Relaxed structures from a DFT study of a free-standing (211) film of 5 cation layers cut from antipolar orthorhombic (Pbca) HfO2; indexed on a 10.0 × 5.2 × 5.0 Å cell, at +1.5% biaxial strain, bare

They can include metastable forms, forms that only their symmetry keeps from distorting, and reference structures, such as a clean host or a free molecule. Many lattices were held, and may come from another functional. Learned potentials proposed many of the starting structures, and made any amorphous part.

A bulk crystal (HfO2), relaxed in r2SCAN+rVV10 with the lattice of the film's plane held:
{"group": "P-1", "cell": {"a": 5.07, "b": 5.246, "c": 10.042, "alpha": 91.0, "beta": 91.02, "gamma": 91.06}, "sites": [["Hf", "2i", 0.2441, 0.034, 0.3847], ["Hf", "2i", 0.2461, 0.5355, 0.1158], ["Hf", "2i", 0.2534, 0.0364, 0.8858], ["Hf", "2i", 0.2552, 0.5357, 0.6167], ["O", "2i", 0.0013, 0.2386, 0.0217], ["O", "2i", 0.0018, 0.7394, 0.4773], ["O", "2i", 0.1254, 0.8715, 0.7109], ["O", "2i", 0.1268, 0.373, 0.7901], ["O", "2i", 0.3717, 0.3735, 0.2893], ["O", "2i", 0.3768, 0.8749, 0.2109], ["O", "2i", 0.496, 0.7374, 0.9763], ["O", "2i", 0.499, 0.2392, 0.5219]]}

A film (40 Hf and 80 O atoms), relaxed in r2SCAN+rVV10:
120
Lattice="7.3626 0 0 0.2494 12.5173 0 0 0 27.9" pbc="T T F"
O 5.196 8.398 7.005
O 4.223 3.355 7.242
O 2.386 9.667 7.215
O 3.271 6.197 7.282
O 7.093 0.135 7.396
O 7.054 5.971 7.432
O 3.591 12.408 7.5
O 1.38 3.212 7.915
O 7.079 10.171 7.917
Hf 4.908 5.074 8.026
Hf 1.582 11.305 7.959
Hf 6.791 8.001 8.089
Hf 3.528 8.292 8.088
Hf 3.27 1.86 8.175
Hf 1.559 5.355 8.172
Hf 5.557 11.565 8.219
Hf 7.197 1.914 8.455
O 5.178 1.159 8.741
O 1.546 7.435 8.714
O 1.517 0.854 9.037
O 6.187 3.773 9.089
O 5.29 6.955 9.097
O 4.359 10.121 9.063
O 3.322 4.853 9.387
O 1.642 10.68 9.849
O 0.712 5.47 10.091
O 7.064 8.469 10.149
O 6.257 11.768 10.124
O 3.428 2.249 10.226
O 3.414 8.132 10.344
O 7.094 1.869 10.519
Hf 1.492 7.313 10.838
Hf 5.061 1.018 10.915
Hf 3.418 10.241 10.935
O 3.595 12.317 10.868
Hf 6.941 4.029 11.014
Hf 1.685 1.132 11.14
Hf 5.4 7.433 11.111
Hf 7.352 10.379 11.19
Hf 3.533 4.148 11.26
O 5.27 5.365 11.311
O 1.541 3.264 11.597
O 5.401 9.593 11.671
O 5.218 2.911 11.886
O 1.721 9.221 11.891
O 2.57 5.949 11.979
O 0.822 12.181 12.012
O 7.173 7.083 12.225
O 5.246 0.21 12.762
O 2.509 1.404 13.035
O 4.425 7.678 13
O 3.54 10.63 13.049
O 7.208 4.389 13.14
O 7.233 10.25 13.314
O 3.502 4.041 13.43
O 7.146 1.93 13.735
Hf 1.505 3.173 13.802
Hf 5.269 9.468 13.794
Hf 3.374 6.168 13.899
Hf 7.225 12.404 13.911
Hf 5.471 3.316 14.001
Hf 1.869 9.597 13.989
Hf 3.575 0.017 14.106
Hf 7.339 6.311 14.098
O 1.699 7.554 14.165
O 5.342 5.442 14.47
O 1.86 11.752 14.587
O 1.637 5.095 14.76
O 4.419 1.806 14.9
O 6.335 8.08 14.864
O 5.553 11.372 14.851
O 3.599 9.274 15.138
O 1.671 2.402 15.675
O 6.275 3.535 15.921
O 0.909 9.821 15.889
O 7.123 0.263 16.009
O 3.627 6.573 16.013
O 3.693 12.409 16.229
O 7.304 6.22 16.303
O 3.575 4.119 16.589
Hf 5.311 5.336 16.64
Hf 1.741 11.623 16.71
Hf 3.444 2.051 16.789
Hf 7.158 8.352 16.76
Hf 1.903 5.455 16.886
Hf 3.783 8.467 16.985
O 5.499 9.685 17.032
Hf 5.675 11.761 16.965
Hf 7.352 2.172 17.062
O 1.751 7.615 17.38
O 5.43 1.352 17.557
O 5.416 7.235 17.674
O 1.779 1.015 17.751
O 0.769 4.014 17.809
O 2.836 10.234 17.776
O 7.451 11.322 18.051
O 5.522 4.632 18.512
O 3.554 2.529 18.803
O 2.657 5.711 18.812
O 4.735 11.88 18.837
O 7.327 8.63 18.862
O 7.298 2.05 19.185
O 3.666 8.326 19.159
Hf 1.648 7.57 19.445
Hf 7.286 4.129 19.728
Hf 5.574 7.625 19.725
Hf 3.537 10.436 19.681
Hf 5.317 1.193 19.812
Hf 2.054 1.483 19.811
Hf 3.937 4.411 19.874
Hf 7.512 10.698 19.941
O 7.465 6.273 19.984
O 2.015 11.831 19.983
O 5.504 9.594 20.4
O 1.79 3.513 20.468
O 1.751 9.35 20.504
O 5.574 3.288 20.618
O 4.622 6.13 20.658
O 6.709 12.336 20.685
O 3.649 1.086 20.895

A film (40 Hf and 80 O atoms), relaxed in r2SCAN+rVV10:
120
Lattice="7.3626 0 0 0.2494 12.5173 0 0 0 27.9" pbc="T T F"
O 5.197 8.399 7.005
O 4.225 3.354 7.237
O 2.388 9.667 7.214
O 3.272 6.197 7.279
O 7.095 0.136 7.393
O 7.059 5.975 7.425
O 3.592 12.409 7.499
O 1.382 3.212 7.908
O 7.081 10.172 7.91
Hf 4.908 5.074 8.023
Hf 1.583 11.305 7.957
Hf 6.793 8.002 8.087
Hf 3.529 8.293 8.088
Hf 3.272 1.861 8.172
Hf 1.56 5.356 8.168
Hf 5.559 11.566 8.216
Hf 7.199 1.915 8.452
O 5.18 1.159 8.738
O 1.549 7.435 8.714
O 1.519 0.855 9.036
O 6.191 3.775 9.085
O 5.294 6.954 9.095
O 4.361 10.122 9.062
O 3.325 4.851 9.385
O 1.644 10.68 9.847
O 0.714 5.47 10.088
O 7.066 8.47 10.147
O 6.259 11.768 10.122
O 3.431 2.249 10.223
O 3.417 8.132 10.344
O 7.095 1.87 10.517
Hf 1.494 7.313 10.837
Hf 5.064 1.018 10.913
Hf 3.42 10.242 10.934
O 3.597 12.317 10.868
Hf 6.943 4.029 11.012
Hf 1.687 1.132 11.139
Hf 5.402 7.433 11.11
Hf 7.354 10.379 11.189
Hf 3.535 4.147 11.258
O 5.271 5.364 11.309
O 1.542 3.264 11.595
O 5.402 9.593 11.671
O 5.22 2.911 11.885
O 1.723 9.222 11.89
O 2.572 5.949 11.977
O 0.823 12.181 12.01
O 7.175 7.082 12.223
O 5.247 0.21 12.761
O 2.51 1.404 13.035
O 4.428 7.677 13
O 3.542 10.629 13.049
O 7.209 4.388 13.139
O 7.235 10.25 13.313
O 3.504 4.041 13.428
O 7.147 1.93 13.735
Hf 1.507 3.173 13.802
Hf 5.271 9.467 13.794
Hf 3.375 6.167 13.898
Hf 7.226 12.404 13.911
Hf 5.472 3.315 14.001
Hf 1.87 9.596 13.989
Hf 3.576 0.016 14.105
Hf 7.341 6.31 14.096
O 1.7 7.553 14.163
O 5.344 5.441 14.47
O 1.861 11.751 14.586
O 1.639 5.095 14.76
O 4.42 1.805 14.9
O 6.337 8.08 14.864
O 5.555 11.371 14.851
O 3.6 9.274 15.138
O 1.672 2.401 15.675
O 6.275 3.534 15.922
O 0.911 9.82 15.889
O 7.124 0.262 16.01
O 3.628 6.572 16.013
O 3.694 12.408 16.229
O 7.305 6.219 16.302
O 3.576 4.118 16.589
Hf 5.312 5.336 16.64
Hf 1.742 11.622 16.71
Hf 3.445 2.05 16.789
Hf 7.16 8.351 16.76
Hf 1.904 5.454 16.886
Hf 3.784 8.466 16.985
O 5.5 9.684 17.032
Hf 5.676 11.76 16.965
Hf 7.353 2.171 17.062
O 1.751 7.613 17.381
O 5.431 1.351 17.557
O 5.417 7.234 17.675
O 1.781 1.014 17.752
O 0.77 4.013 17.809
O 2.837 10.233 17.777
O 7.452 11.321 18.052
O 5.523 4.632 18.513
O 3.555 2.529 18.804
O 2.658 5.71 18.812
O 4.736 11.879 18.838
O 7.329 8.629 18.863
O 7.299 2.049 19.186
O 3.667 8.325 19.16
Hf 1.649 7.569 19.446
Hf 7.287 4.128 19.729
Hf 5.575 7.623 19.726
Hf 3.538 10.435 19.682
Hf 5.318 1.191 19.812
Hf 2.055 1.482 19.812
Hf 3.939 4.41 19.875
Hf 7.513 10.696 19.942
O 7.466 6.272 19.986
O 2.016 11.83 19.985
O 5.504 9.592 20.401
O 1.79 3.512 20.47
O 1.752 9.348 20.506
O 5.575 3.287 20.619
O 4.623 6.129 20.66
O 6.71 12.335 20.686
O 3.65 1.085 20.895
